Relaxed structures from a DFT study of CHCOH adsorbed on Rh(111)

They can include metastable forms and reference structures, such as a clean host or a free molecule. Learned potentials proposed many of the starting structures, and made any amorphous part.

A slab (C2H2ORh64), relaxed in rev-vdW-DF2 with the first 32 atoms held:
69
Lattice="10.7803 0 0 -5.3901 9.336 0 0 0 22.5" pbc="T T F"
Rh 0 1.556 6
Rh 2.695 1.556 6
Rh 5.39 1.556 6
Rh 8.085 1.556 6
Rh -1.347 3.89 6
Rh 1.347 3.89 6
Rh 4.043 3.89 6
Rh 6.738 3.89 6
Rh -2.695 6.224 6
Rh 0 6.224 6
Rh 2.695 6.224 6
Rh 5.39 6.224 6
Rh -4.043 8.558 6
Rh -1.348 8.558 6
Rh 1.348 8.558 6
Rh 4.043 8.558 6
Rh 1.347 0.778 8.2
Rh 4.043 0.778 8.2
Rh 6.738 0.778 8.2
Rh 9.433 0.778 8.2
Rh 0 3.112 8.2
Rh 2.695 3.112 8.2
Rh 5.39 3.112 8.2
Rh 8.085 3.112 8.2
Rh -1.347 5.446 8.2
Rh 1.347 5.446 8.2
Rh 4.043 5.446 8.2
Rh 6.738 5.446 8.2
Rh -2.695 7.78 8.2
Rh 0 7.78 8.2
Rh 2.695 7.78 8.2
Rh 5.39 7.78 8.2
Rh -0.006 0.016 10.365
Rh 2.69 0.009 10.372
Rh 5.384 0.002 10.367
Rh 8.075 0.007 10.37
Rh -1.346 2.34 10.367
Rh 1.337 2.348 10.369
Rh 4.033 2.341 10.363
Rh 6.734 2.342 10.365
Rh -2.688 4.67 10.376
Rh -0.007 4.671 10.368
Rh 2.679 4.672 10.37
Rh 5.383 4.674 10.369
Rh -4.039 7.005 10.366
Rh -1.344 6.999 10.377
Rh 1.337 6.999 10.376
Rh 4.029 7.006 10.363
Rh -0.01 1.555 12.528
Rh 2.686 1.569 12.536
Rh 5.383 1.561 12.528
Rh 8.078 1.575 12.532
Rh 4.044 3.898 12.536
Rh 6.705 3.896 12.534
Rh 5.376 6.239 12.529
Rh -2.745 6.26 12.528
Rh 2.716 6.254 12.522
Rh -4.057 8.576 12.53
Rh -1.357 8.578 12.537
Rh 1.332 8.566 12.534
Rh 4.035 8.572 12.529
Rh -1.397 3.895 12.615
Rh 1.368 3.884 12.631
Rh -0.021 6.242 12.638
C -0.723 4.983 14.18
C 0.659 4.738 14.267
H -1.339 5.298 15.031
H 2.289 4.745 15.239
O 1.339 4.912 15.413

A slab (C2H2ORh64), relaxed in rev-vdW-DF2 with the first 32 atoms held:
69
Lattice="10.7803 0 0 -5.3901 9.336 0 0 0 22.5" pbc="T T F"
Rh 0 1.556 6
Rh 2.695 1.556 6
Rh 5.39 1.556 6
Rh 8.085 1.556 6
Rh -1.347 3.89 6
Rh 1.347 3.89 6
Rh 4.043 3.89 6
Rh 6.738 3.89 6
Rh -2.695 6.224 6
Rh 0 6.224 6
Rh 2.695 6.224 6
Rh 5.39 6.224 6
Rh -4.043 8.558 6
Rh -1.348 8.558 6
Rh 1.348 8.558 6
Rh 4.043 8.558 6
Rh 1.347 0.778 8.2
Rh 4.043 0.778 8.2
Rh 6.738 0.778 8.2
Rh 9.433 0.778 8.2
Rh 0 3.112 8.2
Rh 2.695 3.112 8.2
Rh 5.39 3.112 8.2
Rh 8.085 3.112 8.2
Rh -1.347 5.446 8.2
Rh 1.347 5.446 8.2
Rh 4.043 5.446 8.2
Rh 6.738 5.446 8.2
Rh -2.695 7.78 8.2
Rh 0 7.78 8.2
Rh 2.695 7.78 8.2
Rh 5.39 7.78 8.2
Rh 1.347 2.341 10.367
Rh 4.043 2.333 10.373
Rh 6.735 2.331 10.365
Rh 9.429 2.334 10.365
Rh -2.695 4.668 10.364
Rh 0.002 4.68 10.38
Rh 2.69 4.68 10.376
Rh 5.383 4.669 10.365
Rh -1.345 7.005 10.363
Rh 1.342 7.003 10.368
Rh 4.031 6.999 10.37
Rh 6.734 7 10.372
Rh -2.687 9.33 10.365
Rh 0.003 9.326 10.37
Rh 2.686 9.327 10.375
Rh 5.382 9.331 10.362
Rh 2.694 1.55 12.53
Rh 0 1.551 12.527
Rh 5.391 1.556 12.535
Rh 8.085 1.567 12.537
Rh 1.348 3.849 12.526
Rh -1.368 3.874 12.535
Rh 4.046 3.884 12.538
Rh 6.731 3.892 12.53
Rh -2.691 6.219 12.531
Rh 5.382 6.22 12.535
Rh -4.043 8.556 12.53
Rh -1.364 8.563 12.529
Rh 4.077 8.572 12.521
Rh -0.032 6.194 12.624
Rh 2.697 6.21 12.64
Rh 1.343 8.591 12.631
C 1.254 6.242 14.18
C 1.751 7.554 14.264
H 1.214 5.551 15.032
H 2.592 8.956 15.228
O 2.253 8.054 15.406

A slab (C2H2ORh64), relaxed in rev-vdW-DF2 with the first 32 atoms held:
69
Lattice="10.7803 0 0 -5.3901 9.336 0 0 0 22.5" pbc="T T F"
Rh 0 1.556 6
Rh 2.695 1.556 6
Rh 5.39 1.556 6
Rh 8.085 1.556 6
Rh -1.347 3.89 6
Rh 1.347 3.89 6
Rh 4.043 3.89 6
Rh 6.738 3.89 6
Rh -2.695 6.224 6
Rh 0 6.224 6
Rh 2.695 6.224 6
Rh 5.39 6.224 6
Rh -4.043 8.558 6
Rh -1.348 8.558 6
Rh 1.348 8.558 6
Rh 4.043 8.558 6
Rh 1.347 0.778 8.2
Rh 4.043 0.778 8.2
Rh 6.738 0.778 8.2
Rh 9.433 0.778 8.2
Rh 0 3.112 8.2
Rh 2.695 3.112 8.2
Rh 5.39 3.112 8.2
Rh 8.085 3.112 8.2
Rh -1.347 5.446 8.2
Rh 1.347 5.446 8.2
Rh 4.043 5.446 8.2
Rh 6.738 5.446 8.2
Rh -2.695 7.78 8.2
Rh 0 7.78 8.2
Rh 2.695 7.78 8.2
Rh 5.39 7.78 8.2
Rh 0.002 0.001 10.38
Rh 5.384 0.006 10.363
Rh 8.08 0.006 10.372
Rh 1.345 2.334 10.364
Rh 4.035 2.334 10.366
Rh 6.737 2.338 10.363
Rh 9.427 2.339 10.37
Rh -2.7 4.677 10.365
Rh -0.012 4.677 10.368
Rh 2.686 4.674 10.363
Rh 5.387 4.677 10.364
Rh -4.04 7.008 10.375
Rh -1.359 7.009 10.37
Rh 1.334 7.01 10.367
Rh 4.041 7.008 10.363
Rh -2.695 9.329 10.37
Rh -0.014 1.57 12.533
Rh 2.68 1.605 12.533
Rh 5.387 1.573 12.524
Rh 8.075 1.564 12.534
Rh -1.367 3.906 12.535
Rh 1.333 3.901 12.526
Rh 4.033 3.898 12.528
Rh 6.726 3.895 12.527
Rh 0.006 6.224 12.539
Rh 2.679 6.236 12.528
Rh 5.334 6.213 12.53
Rh 1.321 8.57 12.533
Rh 4.036 8.566 12.533
Rh -2.711 6.212 12.632
Rh -1.341 8.583 12.622
Rh -4.069 8.583 12.654
C -2.619 8.558 14.187
C -3.121 7.25 14.271
H -2.576 9.258 15.031
H 6.808 5.847 15.223
O -3.637 6.749 15.405

A slab (C2H2ORh64), relaxed in rev-vdW-DF2 with the first 32 atoms held:
69
Lattice="10.7803 0 0 -5.3901 9.336 0 0 0 22.5" pbc="T T F"
Rh 0 1.556 6
Rh 2.695 1.556 6
Rh 5.39 1.556 6
Rh 8.085 1.556 6
Rh -1.347 3.89 6
Rh 1.347 3.89 6
Rh 4.043 3.89 6
Rh 6.738 3.89 6
Rh -2.695 6.224 6
Rh 0 6.224 6
Rh 2.695 6.224 6
Rh 5.39 6.224 6
Rh -4.043 8.558 6
Rh -1.348 8.558 6
Rh 1.348 8.558 6
Rh 4.043 8.558 6
Rh 1.347 0.778 8.2
Rh 4.043 0.778 8.2
Rh 6.738 0.778 8.2
Rh 9.433 0.778 8.2
Rh 0 3.112 8.2
Rh 2.695 3.112 8.2
Rh 5.39 3.112 8.2
Rh 8.085 3.112 8.2
Rh -1.347 5.446 8.2
Rh 1.347 5.446 8.2
Rh 4.043 5.446 8.2
Rh 6.738 5.446 8.2
Rh -2.695 7.78 8.2
Rh 0 7.78 8.2
Rh 2.695 7.78 8.2
Rh 5.39 7.78 8.2
Rh 2.697 0.004 10.363
Rh 5.384 0.001 10.368
Rh 1.355 2.329 10.365
Rh 4.045 2.325 10.37
Rh 6.729 2.325 10.375
Rh 9.425 2.329 10.362
Rh 0 4.675 10.367
Rh 2.695 4.667 10.373
Rh 5.388 4.665 10.365
Rh 8.081 4.668 10.365
Rh -4.043 7.003 10.364
Rh -1.346 7.014 10.38
Rh 1.343 7.013 10.375
Rh 4.035 7.003 10.365
Rh 2.684 9.333 10.37
Rh 5.387 9.334 10.372
Rh 0 1.554 12.53
Rh 2.678 1.561 12.529
Rh 8.12 1.57 12.521
Rh -1.347 3.885 12.527
Rh 1.346 3.884 12.53
Rh 4.044 3.89 12.535
Rh 6.737 3.901 12.537
Rh -2.715 6.208 12.535
Rh 0 6.183 12.526
Rh 2.699 6.218 12.538
Rh 5.383 6.226 12.53
Rh -4.039 8.553 12.531
Rh 4.035 8.554 12.535
Rh 5.386 1.589 12.631
Rh -1.38 8.529 12.624
Rh 1.35 8.544 12.64
C -0.096 8.576 14.181
C 5.799 0.55 14.263
H -0.137 7.886 15.033
H 6.654 1.947 15.224
O 6.309 1.047 15.402
